Relaxed surfaces of ReW5Si12 (Cmme)

Miller indices refer to the conventional cell with roughly a = 13.6 Å, b = 7.8 Å, c = 9.1 Å. A slab's termination, or an adsorbate's site, needn't be the most stable one. Unless it was free, the lattice is the bulk crystal's, which may come from another functional.

A (001) slab (2 Re, 24 Si and 10 W atoms), relaxed in r2SCAN:
36
Lattice="7.7853 0 0 3.8926 6.8022 0 0 0 21.5643" pbc="T T F"
Si 4.57 0 7.314
Si 7.108 0 7.314
Si 3.189 2.233 7.331
Si 8.489 2.233 7.331
Si 4.596 4.57 7.331
Si 7.082 4.57 7.331
W 5.839 2.273 7.49
W 9.732 4.529 7.49
Re 1.946 0 7.599
Si 0.647 0 9.649
Si 3.245 0 9.649
W 5.839 0 9.647
Si 4.543 2.272 9.626
Si 7.135 2.272 9.626
Si 3.242 4.53 9.626
Si 8.436 4.53 9.626
W 1.946 2.273 9.671
W 5.839 4.529 9.671
W 1.946 0 11.918
Si 4.54 0 11.915
Si 7.138 0 11.915
Si 3.242 2.272 11.938
W 5.839 2.273 11.893
Si 8.436 2.272 11.938
Si 4.543 4.53 11.938
Si 7.135 4.53 11.938
W 9.732 4.529 11.893
Re 5.839 0 13.965
W 1.946 2.273 14.074
W 5.839 4.529 14.074
Si 4.596 2.233 14.233
Si 7.082 2.233 14.233
Si 3.189 4.57 14.233
Si 8.489 4.57 14.233
Si 0.678 0 14.251
Si 3.215 0 14.251

A (001) slab with Cl added as an adsorbate (1 Cl, 2 Re, 24 Si and 10 W atoms), relaxed in r2SCAN with the first 18 atoms held:
37
Lattice="7.7853 0 0 3.8926 6.8022 0 0 0 21.5643" pbc="T T F"
Si 4.57 0 6.064
Si 7.108 0 6.064
Si 3.189 2.233 6.081
Si 8.489 2.233 6.081
Si 4.596 4.57 6.081
Si 7.082 4.57 6.081
W 5.839 2.273 6.24
W 9.732 4.529 6.24
Re 1.946 0 6.349
Si 0.647 0 8.399
Si 3.245 0 8.399
W 5.839 0 8.397
W 1.946 2.273 8.421
Si 4.543 2.272 8.376
Si 7.135 2.272 8.376
Si 3.242 4.53 8.376
W 5.839 4.529 8.421
Si 8.436 4.53 8.376
W 5.84 2.272 10.65
W 1.947 0.018 10.678
Si 4.542 0.001 10.654
Si 7.137 0.001 10.654
Si 3.237 2.273 10.71
Si 8.443 2.273 10.71
Si 4.548 4.531 10.676
Si 7.131 4.531 10.675
W 9.732 4.518 10.652
Re 9.733 6.797 12.71
W 5.84 4.526 12.815
Si 4.613 2.222 12.968
Si 7.067 2.222 12.968
W 1.948 2.266 12.991
Si 3.198 4.608 12.954
Si 8.482 4.608 12.955
Si 4.565 6.772 12.976
Si 7.116 6.772 12.976
Cl 1.948 2.326 15.366

A (001) slab with Cl added as an adsorbate (1 Cl, 2 Re, 24 Si and 10 W atoms), relaxed in r2SCAN with the first 18 atoms held:
37
Lattice="7.7853 0 0 3.8926 6.8022 0 0 0 21.5643" pbc="T T F"
Si 4.57 0 6.064
Si 7.108 0 6.064
Si 3.189 2.233 6.081
Si 8.489 2.233 6.081
Si 4.596 4.57 6.081
Si 7.082 4.57 6.081
W 5.839 2.273 6.24
W 9.732 4.529 6.24
Re 1.946 0 6.349
Si 0.647 0 8.399
Si 3.245 0 8.399
W 5.839 0 8.397
W 1.946 2.273 8.421
Si 4.543 2.272 8.376
Si 7.135 2.272 8.376
Si 3.242 4.53 8.376
W 5.839 4.529 8.421
Si 8.436 4.53 8.376
W 1.944 0 10.66
Si 4.536 0 10.679
Si 7.136 0 10.68
Si 3.235 2.274 10.685
W 5.836 2.254 10.653
Si 8.437 2.274 10.683
Si 4.544 4.528 10.684
Si 7.128 4.528 10.685
W 9.729 4.548 10.653
Re 5.834 0 12.791
W 1.941 2.282 12.831
W 5.834 4.519 12.831
Si 0.685 0 12.981
Si 3.198 0 12.98
Si 4.579 2.271 12.963
Si 7.089 2.271 12.962
Si 3.197 4.531 12.962
Si 8.472 4.531 12.963
Cl 5.838 0 15.249

A (001) slab (2 Re, 24 Si and 10 W atoms), relaxed in HSE06+D4 with the first 18 atoms held:
36
Lattice="7.7853 0 0 3.8926 6.8022 0 0 0 21.5643" pbc="T T F"
Si 4.57 0 6.064
Si 7.108 0 6.064
Si 3.189 2.233 6.081
Si 8.489 2.233 6.081
Si 4.596 4.57 6.081
Si 7.082 4.57 6.081
W 5.839 2.273 6.24
W 9.732 4.529 6.24
Re 1.946 0 6.349
Si 0.647 0 8.399
Si 3.245 0 8.399
W 5.839 0 8.397
W 1.946 2.273 8.421
Si 4.543 2.272 8.376
Si 7.135 2.272 8.376
Si 3.242 4.53 8.376
W 5.839 4.529 8.421
Si 8.436 4.53 8.376
W 1.946 0 10.638
Si 4.542 0 10.634
Si 7.136 0 10.634
W 5.839 2.273 10.612
W 9.732 4.529 10.612
Si 3.239 2.273 10.654
Si 8.439 2.273 10.654
Si 4.546 4.529 10.654
Si 7.132 4.529 10.654
Re 5.839 0 12.669
W 1.946 2.271 12.776
W 5.839 4.531 12.776
Si 0.677 0 12.931
Si 3.215 0 12.931
Si 4.597 2.233 12.915
Si 7.081 2.233 12.915
Si 3.188 4.569 12.915
Si 8.489 4.569 12.915

A (001) slab with Cl added as an adsorbate (1 Cl, 2 Re, 24 Si and 10 W atoms), relaxed in HSE06+D4 with the first 18 atoms held:
37
Lattice="7.7853 0 0 3.8926 6.8022 0 0 0 21.5643" pbc="T T F"
Si 4.57 0 6.064
Si 7.108 0 6.064
Si 3.189 2.233 6.081
Si 8.489 2.233 6.081
Si 4.596 4.57 6.081
Si 7.082 4.57 6.081
W 5.839 2.273 6.24
W 9.732 4.529 6.24
Re 1.946 0 6.349
Si 0.647 0 8.399
Si 3.245 0 8.399
W 5.839 0 8.397
W 1.946 2.273 8.421
Si 4.543 2.272 8.376
Si 7.135 2.272 8.376
Si 3.242 4.53 8.376
W 5.839 4.529 8.421
Si 8.436 4.53 8.376
W 1.947 0.018 10.648
Si 4.546 0.001 10.625
Si 7.134 0.001 10.624
W 5.84 2.271 10.615
Si 4.552 4.53 10.643
Si 7.127 4.53 10.643
W 9.732 4.52 10.621
Si 3.237 2.274 10.671
Si 8.442 2.274 10.671
Re 9.733 6.792 12.669
W 5.84 4.526 12.773
Si 4.609 2.221 12.902
Si 7.072 2.221 12.902
W 1.948 2.266 12.917
Si 3.199 4.604 12.892
Si 8.482 4.604 12.892
Si 4.561 6.772 12.913
Si 7.12 6.772 12.913
Cl 1.948 2.328 15.278
